Relaxed structures: Fm-3m NaI(100) on P4/nmm Ba2OTe(001)

5 cells of NaI(100) on 4 of Ba2OTe(001), with [031] along [100]; the film is strained by −0.1% and −0.1% in the plane and +0.3% along its normal. The learned potential PET-MAD placed the film on the substrate, for up to three pairs of terminations. DFT then relaxed up to 6 Å on each side of the interface, with the rest of the substrate held and the rest of the film rigid, and the same atoms of each slab alone.

The interface (32 Ba, 30 I, 30 Na, 16 O and 16 Te atoms), relaxed in r2SCAN+rVV10:
124
Lattice="10.0835 0 0 0 10.0835 0 0 0 50.4" pbc="T T F"
Ba 0.003 2.524 7.081
Ba 5.045 2.524 7.081
Ba 0.003 7.565 7.081
Ba 5.045 7.565 7.081
Te 2.523 0.003 7.403
Te 7.565 0.003 7.403
Te 2.523 5.045 7.403
Te 7.565 5.045 7.403
O 0.005 2.526 9.462
O 5.047 2.526 9.462
O 0.005 7.567 9.462
O 5.047 7.567 9.462
Ba 5.036 0 10.367
Ba 10.078 0 10.367
Ba 2.514 2.521 10.363
Ba 7.556 2.521 10.363
Ba 5.036 5.042 10.367
Ba 10.078 5.042 10.367
Ba 2.514 7.563 10.363
Ba 7.556 7.563 10.363
O 2.521 0 11.244
O 7.563 0 11.244
O 2.521 5.042 11.244
O 7.563 5.042 11.244
Te 0 2.521 13.329
Te 5.042 2.521 13.329
Te 0 7.563 13.329
Te 5.042 7.563 13.329
Ba 2.521 0 13.683
Ba 7.563 0 13.683
Ba 2.521 5.042 13.683
Ba 7.563 5.042 13.683
Ba 0 2.521 16.997
Ba 5.042 2.521 16.997
Ba 0 7.563 16.997
Ba 5.042 7.563 16.997
Te 2.521 0 17.351
Te 7.563 0 17.351
Te 2.521 5.042 17.351
Te 7.563 5.042 17.351
O 0 2.521 19.436
O 5.042 2.521 19.436
O 0 7.563 19.436
O 5.042 7.563 19.436
Ba 2.511 2.512 20.335
Ba 7.569 2.52 20.336
Ba 5.034 5.048 20.337
Ba 10.074 5.042 20.343
Ba 2.514 7.554 20.34
Ba 7.564 7.563 20.339
Ba 5.041 10.073 20.334
Ba 10.082 10.078 20.336
O 7.554 0.012 21.233
O 2.518 5.015 21.248
O 7.535 5.033 21.246
O 2.533 10.078 21.235
Te 0.002 7.561 23.199
Te 10.064 2.515 23.282
Te 5.045 7.561 23.285
Te 5.027 2.504 23.386
Ba 7.588 -0.001 23.629
Ba 2.485 5.023 23.638
Ba 7.544 5.068 23.639
Ba 2.518 10.047 23.629
Na 4.924 2.413 26.578
I 7.87 1.298 27.221
I 1.953 3.483 27.217
I 5.978 5.359 27.21
I 3.792 9.521 27.223
I 9.91 7.41 27.411
Na 6.824 8.348 27.443
Na 0.77 0.416 27.478
Na 9.032 4.326 27.49
Na 2.912 6.525 27.518
Na 7.856 1.358 30.51
I 4.896 2.39 30.478
Na 1.931 3.41 30.499
Na 5.917 5.355 30.497
Na 9.921 7.426 30.548
I 6.865 8.411 30.545
Na 3.865 9.513 30.509
I 0.828 0.403 30.557
I 8.953 4.363 30.562
I 2.905 6.453 30.573
Na 0.853 0.367 33.736
I 7.911 1.375 33.736
Na 4.886 2.383 33.736
I 1.861 3.392 33.736
Na 8.919 4.4 33.736
I 5.894 5.408 33.736
Na 2.869 6.417 33.736
I 9.928 7.425 33.736
Na 6.903 8.433 33.736
I 3.878 9.442 33.736
I 0.853 0.367 36.935
Na 7.911 1.375 36.935
I 4.886 2.383 36.935
Na 1.861 3.392 36.935
I 8.919 4.4 36.935
Na 5.894 5.408 36.935
I 2.869 6.417 36.935
Na 9.928 7.425 36.935
I 6.903 8.433 36.935
Na 3.878 9.442 36.935
I 7.917 1.374 40.094
I 1.867 3.39 40.094
I 5.9 5.407 40.094
I 9.934 7.424 40.094
I 3.884 9.441 40.094
Na 0.869 0.371 40.159
Na 4.902 2.387 40.159
Na 8.935 4.404 40.159
Na 2.885 6.421 40.159
Na 6.918 8.437 40.159
Na 7.923 1.375 43.195
Na 1.873 3.392 43.195
Na 5.907 5.409 43.195
Na 9.94 7.425 43.195
Na 3.89 9.442 43.195
I 0.864 0.364 43.373
I 4.897 2.381 43.373
I 8.931 4.397 43.373
I 2.88 6.414 43.373
I 6.914 8.431 43.373

The strained slab of Fm-3m NaI(100) alone (30 I and 30 Na atoms), relaxed in r2SCAN+rVV10:
60
Lattice="10.0835 0 0 0 10.0835 0 0 0 30.24" pbc="T T F"
I 7.909 1.372 7.089
I 1.86 3.39 7.089
I 5.893 5.407 7.089
I 9.926 7.423 7.088
I 3.875 9.44 7.09
Na 0.843 0.366 7.262
Na 4.885 2.384 7.258
Na 8.926 4.399 7.263
Na 2.869 6.424 7.262
Na 6.897 8.424 7.261
Na 7.905 1.374 10.29
Na 1.858 3.391 10.289
Na 5.89 5.406 10.291
Na 9.923 7.425 10.285
Na 3.874 9.443 10.291
I 0.848 0.366 10.359
I 4.88 2.383 10.361
I 8.912 4.401 10.359
I 2.863 6.415 10.359
I 6.897 8.435 10.359
Na 0.842 0.368 13.515
I 7.9 1.377 13.515
Na 4.875 2.385 13.515
I 1.85 3.393 13.515
Na 8.909 4.402 13.515
I 5.884 5.41 13.515
Na 2.858 6.418 13.515
I 9.917 7.427 13.515
Na 6.892 8.435 13.515
I 3.867 9.444 13.515
I 0.842 0.368 16.714
Na 7.9 1.377 16.714
I 4.875 2.385 16.714
Na 1.85 3.393 16.714
I 8.909 4.402 16.714
Na 5.884 5.41 16.714
I 2.858 6.418 16.714
Na 9.917 7.427 16.714
I 6.892 8.435 16.714
Na 3.867 9.444 16.714
Na 0.858 0.372 19.938
I 7.906 1.376 19.873
Na 4.891 2.389 19.938
I 1.856 3.392 19.873
Na 8.924 4.406 19.938
I 5.889 5.409 19.873
Na 2.874 6.423 19.938
I 9.923 7.426 19.873
Na 6.908 8.439 19.938
I 3.873 9.442 19.873
Na 7.912 1.377 22.974
Na 1.862 3.394 22.974
Na 5.896 5.41 22.974
Na 9.929 7.427 22.974
Na 3.879 9.444 22.974
I 0.853 0.366 23.152
I 4.886 2.383 23.152
I 8.92 4.399 23.152
I 2.87 6.416 23.152
I 6.903 8.433 23.152
